Relaxed surfaces of BeMgCu4Si2Te8 (P-4)

Miller indices refer to the conventional cell with roughly a = 6.0 Å, c = 11.7 Å. A slab's termination, or an adsorbate's site, needn't be the most stable one. Unless it was free, the lattice is the bulk crystal's, which may come from another functional.

A (101) slab (2 Be, 8 Cu, 2 Mg, 4 Si and 16 Te atoms), relaxed in r2SCAN+rVV10 with the first 12 atoms held:
32
Lattice="5.9365 0 0 0 13.236 0 0 0 24.3405" pbc="T T F"
Te 1.428 6.097 10.514
Te 4.488 12.45 10.498
Mg 2.968 3.955 11.192
Be 0 10.573 11.192
Te 1.401 1.826 11.847
Te 4.474 8.703 11.875
Cu 2.968 13.111 12.466
Cu 0 6.704 12.572
Te 1.449 11.138 13.112
Te 4.508 4.691 13.315
Cu 0 2.624 13.845
Cu 2.968 9.242 13.845
Te 1.031 0.494 7.589
Te 3.848 7.234 7.633
Cu 2.972 1.731 8.33
Cu 5.844 8.424 8.314
Cu 5.539 5.859 8.853
Cu 2.648 12.323 8.861
Te 4.679 3.329 9.039
Te 1.484 10.022 9.283
Si 0.02 1.234 9.805
Si 2.98 8.04 9.897
Te 4.558 0.521 14.375
Te 1.493 7.301 14.514
Si 5.924 11.715 15.159
Si 2.947 5.297 15.259
Te 1.354 3.467 15.926
Be 5.508 7.691 15.86
Te 4.417 9.806 15.858
Mg 2.541 1.037 16.106
Te 4.307 6.113 17.154
Te 1.214 12.231 17.228

A (101) slab (2 Be, 8 Cu, 2 Mg, 4 Si and 16 Te atoms), relaxed in r2SCAN+rVV10 with the first 12 atoms held:
32
Lattice="5.9365 0 0 0 13.236 0 0 0 24.8259" pbc="T T F"
Te 1.428 3.435 10.408
Mg 2.968 1.293 11.086
Be 0 7.911 11.086
Te 1.401 12.399 11.741
Te 4.474 6.04 11.769
Cu 2.968 10.449 12.36
Cu 0 4.042 12.466
Te 1.449 8.476 13.006
Te 4.508 2.029 13.209
Cu 2.968 6.58 13.739
Cu 0 13.198 13.739
Te 4.536 11.118 14.294
Te 1.339 11.273 7.646
Te 4 4.615 7.653
Cu 0.3 5.11 8.635
Te 4.454 0.519 8.878
Cu 5.398 2.828 8.889
Cu 2.61 9.554 8.872
Te 1.41 7.326 9.158
Si 0.024 11.839 9.606
Si 2.944 5.402 9.781
Te 4.531 9.8 10.411
Te 1.521 4.595 14.409
Mg 1.899 11.551 14.873
Si 5.846 9.033 15.022
Si 2.934 2.551 15.145
Cu 2.211 7.975 15.565
Be 5.511 4.817 15.696
Te 1.345 0.786 15.901
Te 4.539 7.019 15.872
Te 1.264 9.792 16.978
Te 4.27 3.392 17.068

A (110) slab (3 Be, 12 Cu, 3 Mg, 6 Si and 24 Te atoms), relaxed in r2SCAN+rVV10 with the first 16 atoms held:
48
Lattice="8.3955 0 0 0 11.83 0 0 0 24.9319" pbc="T T F"
Be 0 0 11.377
Cu 4.198 0 11.377
Te 2.001 4.305 11.358
Te 6.395 4.305 11.396
Cu 0 5.915 11.377
Mg 4.198 5.915 11.377
Te 2.058 10.464 11.387
Te 6.337 10.464 11.367
Te 8.386 1.366 13.435
Te 0.019 7.525 13.378
Te 4.207 1.366 13.516
Cu 2.099 2.839 13.476
Si 6.297 2.844 13.476
Si 2.099 8.986 13.476
Cu 6.297 8.991 13.476
Te 4.178 7.525 13.574
Te 6.102 3.967 6.736
Te 2.216 10.424 6.872
Te 2.189 4.249 7.233
Te 6.22 10.381 7.227
Mg 8.083 5.304 7.835
Cu 0.109 11.33 7.79
Be 4.071 11.418 7.809
Cu 4.424 5.413 7.852
Cu 6.311 3.058 9.099
Cu 2.09 9.192 9.094
Te 4.162 7.543 9.165
Te 4.248 1.438 9.312
Si 2.11 2.835 9.279
Te 0.027 7.558 9.338
Si 6.298 8.95 9.286
Te 8.368 1.417 9.375
Te 6.318 4.364 15.538
Be 4.342 11.749 15.542
Te 2.41 4.351 15.606
Te 2.229 10.433 15.558
Te 6.43 10.476 15.603
Mg 0.199 5.969 15.684
Cu 0.312 0.346 15.788
Cu 4.672 6.379 15.831
Si 1.853 2.151 16.685
Si 6.086 8.216 16.748
Cu 6.125 2.376 17.075
Cu 1.98 8.473 17.141
Te 3.994 1.143 17.635
Te 8.267 1.489 18.047
Te 8.201 7.501 17.962
Te 4.087 7.48 18.079

A (102) slab (3 Be, 12 Cu, 3 Mg, 6 Si and 24 Te atoms), relaxed in r2SCAN+rVV10 with the first 16 atoms held:
48
Lattice="5.9365 0 0 0 16.7606 0 0 0 25.0423" pbc="T T F"
Mg 2.968 2.072 11.445
Cu 2.968 10.453 11.445
Te 1.449 12.483 11.35
Cu 2.968 14.559 11.362
Te 1.401 16.606 11.392
Te 1.428 4.319 11.48
Si 2.968 6.342 11.526
Te 1.462 8.412 11.55
Te 4.536 14.582 13.408
Be 0 8.35 13.541
Te 4.488 10.35 13.476
Si 0 12.46 13.46
Cu 0 16.73 13.541
Cu 0 4.243 13.624
Te 4.474 6.36 13.596
Te 4.508 2.098 13.692
Te 1.149 4.027 6.718
Te 1.339 16.706 7.128
Te 1.358 8.503 7.158
Te 1.342 12.52 7.342
Cu 2.469 2.165 7.791
Mg 2.35 6.01 7.928
Cu 2.522 14.651 7.871
Si 2.534 10.464 8.024
Cu 0.388 4.066 9.128
Te 4.578 2.086 9.216
Si 0.028 16.7 9.235
Te 4.514 14.569 9.32
Cu 0.027 8.315 9.409
Te 4.555 10.491 9.443
Be 5.917 12.617 9.401
Te 4.548 6.169 9.524
Te 1.517 0.008 15.628
Te 1.264 8.293 15.589
Cu 3.006 10.384 15.608
Te 1.385 12.408 15.571
Si 2.948 2.097 15.702
Te 1.597 4.315 15.664
Cu 3.215 6.532 15.868
Mg 3.257 14.559 15.92
Si 4.918 8.144 16.766
Be 5.608 4.106 17.056
Cu 5.322 12.292 17.142
Cu 5.506 16.586 17.237
Te 4.428 2.121 17.756
Te 4.13 10.208 17.91
Te 4.532 6.008 18.06
Te 4.641 14.464 18.223

A (111) slab (3 Be, 12 Cu, 3 Mg, 6 Si and 24 Te atoms), relaxed in r2SCAN+rVV10 with the first 16 atoms held:
48
Lattice="8.3955 0 0 4.1977 12.5527 0 0 0 25.6271" pbc="T T F"
Te 6.337 7.057 11.116
Te 10.454 7.051 11.134
Cu 4.198 8.341 11.582
Be 8.395 8.341 11.582
Te 8.415 3.615 12.028
Te 4.178 3.55 12.213
Si 2.099 4.959 12.609
Cu 6.297 4.964 12.61
Te 6.395 12.392 13.04
Te 10.396 12.405 13.003
Cu 4.198 1.363 13.56
Mg 8.395 1.363 13.56
Te 8.386 8.94 13.979
Te 4.207 8.913 14.055
Si 6.297 10.32 14.511
Cu 10.494 10.316 14.509
Te 10.6 8.435 7.023
Te 6.192 8.332 7.228
Te 8.359 4.895 8.038
Te 4.207 5.014 7.999
Cu 8.45 9.057 8.04
Be 4.097 9.11 8.15
Cu 10.431 6.397 8.57
Si 6.313 6.234 8.653
Te 1.892 1.208 8.814
Te 6.375 1.266 9.045
Mg 4.003 2.734 9.542
Cu 8.433 2.805 9.544
Te 4.223 10.431 10.142
Te 8.36 10.363 10.152
Si 10.472 11.79 10.489
Cu 6.333 11.927 10.49
Te 2.27 5.638 15.063
Te 6.499 5.63 15.075
Be 4.44 6.876 15.496
Mg 8.565 12.071 15.533
Cu 8.617 7.089 15.824
Cu 2.102 3.28 15.943
Te 4.343 2.199 16.103
Te 8.331 2.08 16.276
Cu 12.452 12.137 16.605
Si 6.319 3.715 16.947
Te 6.298 11.015 16.921
Te 10.386 10.845 17.205
Si 10.159 8.32 17.271
Cu 6.145 8.588 17.636
Te 3.993 7.243 17.878
Te 8.186 7.3 18.376

A (110) slab (6 Be, 24 Cu, 6 Mg, 12 Si and 48 Te atoms), relaxed in r2SCAN+rVV10 with the first 48 atoms held:
96
Lattice="8.3955 0 0 0 23.66 0 0 0 27.1098" pbc="T T F"
Te 4.188 1.366 11.416
Te 4.217 7.525 11.358
Te 4.188 13.196 11.416
Te 4.217 19.355 11.358
Te 0.01 1.366 11.496
Si 2.099 2.844 11.456
Cu 6.297 2.839 11.456
Cu 2.099 8.991 11.456
Si 6.297 8.986 11.456
Te 0.01 13.196 11.496
Si 2.099 14.674 11.456
Cu 6.297 14.669 11.456
Cu 2.099 20.821 11.456
Si 6.297 20.816 11.456
Te 8.376 7.525 11.554
Te 8.376 19.355 11.554
Te 2.001 4.305 13.536
Te 6.337 10.464 13.545
Te 2.001 16.135 13.536
Te 6.337 22.294 13.545
Be 0 0 13.555
Cu 4.198 0 13.555
Te 6.395 4.305 13.574
Cu 0 5.915 13.555
Mg 4.198 5.915 13.555
Te 2.058 10.464 13.565
Be 0 11.83 13.555
Cu 4.198 11.83 13.555
Te 6.395 16.135 13.574
Cu 0 17.745 13.555
Mg 4.198 17.745 13.555
Te 2.058 22.294 13.565
Te 8.386 1.366 15.613
Te 0.019 7.525 15.555
Te 8.386 13.196 15.613
Te 0.019 19.355 15.555
Te 4.207 1.366 15.694
Cu 2.099 2.839 15.654
Si 6.297 2.844 15.654
Si 2.099 8.986 15.654
Cu 6.297 8.991 15.654
Te 4.207 13.196 15.694
Cu 2.099 14.669 15.654
Si 6.297 14.674 15.654
Si 2.099 20.816 15.654
Cu 6.297 20.821 15.654
Te 4.178 7.525 15.752
Te 4.178 19.355 15.752
Te 0.285 1.283 6.862
Te 0.08 7.453 6.915
Te 4.21 7.088 7.094
Te 4.478 1.027 7.304
Si 2.249 8.495 7.543
Cu 6.266 8.335 7.789
Cu 2.357 2.264 7.881
Si 6.692 1.865 8.216
Te 6.132 15.684 9.047
Cu 8.191 0.203 9.189
Te 2.13 10.39 9.219
Te 6.328 4.183 9.274
Mg 0.038 5.909 9.281
Te 6.194 10.387 9.252
Te 1.914 22.24 9.322
Te 2.267 4.288 9.383
Cu 4.312 5.843 9.392
Te 2.203 16.092 9.42
Te 6.128 22.202 9.377
Be 3.946 23.501 9.429
Cu 8.372 11.466 9.756
Be 4.143 11.447 9.853
Mg 8.089 17.165 9.953
Cu 4.461 17.213 10.057
Cu 3.935 5.383 17.053
Mg 0.307 5.335 17.157
Be 4.253 23.277 17.257
Cu 0.024 23.296 17.354
Te 6.192 4.262 17.69
Te 2.267 10.372 17.733
Be 4.45 11.671 17.681
Te 6.129 16.118 17.727
Cu 4.084 17.673 17.717
Te 6.482 10.41 17.787
Te 2.067 16.013 17.836
Mg 8.358 17.739 17.829
Cu 0.205 12.033 17.92
Te 2.202 22.217 17.858
Te 6.265 22.22 17.891
Te 2.263 3.853 18.063
Si 1.703 13.695 18.894
Cu 6.038 14.094 19.229
Cu 2.13 20.165 19.32
Si 6.146 20.325 19.567
Te 3.918 12.857 19.806
Te 4.186 18.918 20.016
Te 8.111 13.113 20.248
Te 8.315 19.283 20.194

A (110) slab (6 Be, 24 Cu, 6 Mg, 12 Si and 48 Te atoms), relaxed in r2SCAN+rVV10 with the first 48 atoms held:
96
Lattice="8.3955 0 0 0 23.66 0 0 0 27.1098" pbc="T T F"
Te 4.188 1.366 11.416
Te 4.217 7.525 11.358
Te 4.188 13.196 11.416
Te 4.217 19.355 11.358
Te 0.01 1.366 11.496
Si 2.099 2.844 11.456
Cu 6.297 2.839 11.456
Cu 2.099 8.991 11.456
Si 6.297 8.986 11.456
Te 0.01 13.196 11.496
Si 2.099 14.674 11.456
Cu 6.297 14.669 11.456
Cu 2.099 20.821 11.456
Si 6.297 20.816 11.456
Te 8.376 7.525 11.554
Te 8.376 19.355 11.554
Te 2.001 4.305 13.536
Te 6.337 10.464 13.545
Te 2.001 16.135 13.536
Te 6.337 22.294 13.545
Be 0 0 13.555
Cu 4.198 0 13.555
Te 6.395 4.305 13.574
Cu 0 5.915 13.555
Mg 4.198 5.915 13.555
Te 2.058 10.464 13.565
Be 0 11.83 13.555
Cu 4.198 11.83 13.555
Te 6.395 16.135 13.574
Cu 0 17.745 13.555
Mg 4.198 17.745 13.555
Te 2.058 22.294 13.565
Te 8.386 1.366 15.613
Te 0.019 7.525 15.555
Te 8.386 13.196 15.613
Te 0.019 19.355 15.555
Te 4.207 1.366 15.694
Cu 2.099 2.839 15.654
Si 6.297 2.844 15.654
Si 2.099 8.986 15.654
Cu 6.297 8.991 15.654
Te 4.207 13.196 15.694
Cu 2.099 14.669 15.654
Si 6.297 14.674 15.654
Si 2.099 20.816 15.654
Cu 6.297 20.821 15.654
Te 4.178 7.525 15.752
Te 4.178 19.355 15.752
Te 0.283 1.3 6.868
Te 0.075 7.46 6.89
Te 4.215 7.083 7.106
Te 4.479 1.042 7.308
Si 2.266 8.585 7.384
Cu 6.27 8.346 7.77
Cu 2.36 2.283 7.883
Si 6.691 1.893 8.214
Te 6.126 15.682 9.048
Cu 8.186 0.209 9.186
Mg 0.053 5.949 9.245
Te 2.137 10.363 9.221
Te 6.345 4.198 9.286
Te 6.199 10.386 9.261
Te 1.914 22.259 9.34
Te 2.27 4.3 9.392
Cu 4.321 5.846 9.393
Te 2.201 16.091 9.416
Te 6.128 22.206 9.376
Be 3.955 23.507 9.426
Be 4.131 11.442 9.847
Cu 8.389 11.459 9.756
Cu 4.458 17.217 10.05
Mg 8.086 17.158 9.965
Mg 0.309 5.328 17.144
Cu 3.938 5.387 17.06
Be 4.264 23.272 17.263
Cu 0.007 23.289 17.354
Te 6.194 4.261 17.694
Te 2.267 10.376 17.734
Be 4.44 11.677 17.683
Te 6.125 16.13 17.717
Cu 4.075 17.676 17.717
Te 6.481 10.429 17.77
Te 2.051 16.028 17.824
Te 2.196 22.216 17.848
Cu 0.21 12.039 17.924
Mg 8.342 17.779 17.864
Te 6.259 22.193 17.889
Te 2.269 3.852 18.062
Si 1.704 13.723 18.896
Cu 6.036 14.113 19.226
Cu 2.125 20.176 19.34
Si 6.13 20.415 19.726
Te 3.916 12.872 19.802
Te 4.181 18.913 20.004
Te 8.113 13.13 20.241
Te 8.32 19.29 20.22

A (120) slab (8 Be, 32 Cu, 8 Mg, 16 Si and 64 Te atoms), relaxed in r2SCAN+rVV10 with the first 44 atoms held:
128
Lattice="13.2744 0 0 0 23.66 0 0 0 24.9395" pbc="T T F"
Te 12.524 4.305 10.528
Te 12.524 16.135 10.528
Be 10.62 0 11.142
Cu 3.982 2.839 11.142
Cu 10.62 5.915 11.142
Si 3.982 8.986 11.142
Be 10.62 11.83 11.142
Cu 3.982 14.669 11.142
Cu 10.62 17.745 11.142
Si 3.982 20.816 11.142
Te 1.995 1.366 11.847
Te 8.715 4.305 11.757
Te 8.67 10.464 11.802
Te 1.995 13.196 11.847
Te 8.715 16.135 11.757
Te 8.67 22.294 11.802
Te 2.041 7.525 11.893
Te 2.041 19.355 11.893
Cu 6.637 0 12.47
Si 0 2.844 12.47
Mg 6.637 5.915 12.47
Cu 0 8.991 12.47
Cu 6.637 11.83 12.47
Si 0 14.674 12.47
Mg 6.637 17.745 12.47
Cu 0 20.821 12.47
Te 11.234 7.525 13.046
Te 11.234 19.355 13.046
Te 11.28 1.366 13.092
Te 4.605 10.464 13.137
Te 11.28 13.196 13.092
Te 4.605 22.294 13.137
Te 4.559 4.305 13.183
Te 4.559 16.135 13.183
Be 2.655 0 13.797
Cu 9.292 2.839 13.797
Cu 2.655 5.915 13.797
Si 9.292 8.986 13.797
Be 2.655 11.83 13.797
Cu 9.292 14.669 13.797
Cu 2.655 17.745 13.797
Si 9.292 20.816 13.797
Te 0.751 4.305 14.411
Te 0.751 16.135 14.411
Te 0.045 19.671 7.436
Te 0.508 13.245 7.55
Te 7.231 22.213 7.482
Te 0.447 7.65 7.692
Te 1.417 2.009 7.804
Te 7.515 4.305 7.831
Te 7.433 10.575 7.843
Te 7.394 16.003 7.877
Cu 1.92 21.028 8.121
Si 2.909 13.733 8.196
Cu 9.628 22.54 8.156
Si 11.438 21.145 8.52
Cu 11.967 14.328 8.895
Mg 9.981 16.464 8.889
Cu 12.536 2.229 9.026
Te 3.22 4.034 9.01
Cu 5.537 5.233 9.035
Be 5.606 11.366 8.962
Be 5.825 23.257 8.95
Te 10.133 1.268 9.121
Te 9.824 7.336 9.098
Si 11.967 8.495 9.103
Te 3.41 10.358 9.097
Te 9.801 13.046 9.108
Te 3.206 16.193 9.104
Cu 5.513 17.203 9.111
Te 9.839 19.248 9.171
Te 3.454 22.495 9.298
Mg 1.169 18.085 9.526
Cu 1.468 12.023 9.612
Cu 7.921 21.002 9.64
Cu 1.079 0.328 9.653
Si 8.116 2.868 9.713
Mg 1.373 5.948 9.673
Cu 7.955 9.036 9.756
Si 7.884 14.574 9.857
Te 5.864 7.45 10.282
Te 5.945 19.393 10.328
Te 12.611 10.524 10.447
Te 6.08 1.434 10.451
Te 5.879 13.183 10.513
Te 12.59 22.323 10.534
Te 7.395 1.353 14.426
Te 0.684 10.493 14.406
Te 7.194 13.264 14.488
Te 0.664 22.354 14.493
Te 7.329 7.563 14.611
Te 7.411 19.28 14.657
Si 5.39 2.744 15.082
Si 5.158 14.698 15.226
Cu 5.319 20.866 15.183
Cu 11.806 0.193 15.328
Cu 5.353 9.172 15.299
Cu 12.196 12.159 15.287
Mg 11.901 17.778 15.267
Mg 12.105 6.255 15.413
Te 9.821 10.665 15.641
Te 3.474 1.216 15.832
Te 10.068 4.363 15.836
Cu 7.761 5.373 15.829
Te 3.435 7.418 15.768
Te 3.142 13.098 15.819
Te 3.45 19.166 15.842
Si 1.308 20.325 15.836
Te 9.864 22.188 15.843
Cu 0.738 14.059 15.914
Te 10.055 15.864 15.929
Cu 7.737 17.063 15.904
Cu 1.308 2.498 16.044
Be 7.45 11.427 15.989
Be 7.669 23.196 15.977
Mg 3.294 4.634 16.05
Si 1.836 9.315 16.42
Si 10.365 1.903 16.743
Cu 11.355 9.198 16.818
Cu 3.646 10.71 16.784
Te 5.88 4.173 17.063
Te 11.857 13.839 17.136
Te 5.76 16.135 17.109
Te 5.842 22.405 17.097
Te 12.827 19.48 17.248
Te 12.767 1.415 17.39
Te 13.229 7.841 17.504
Te 6.043 10.383 17.458
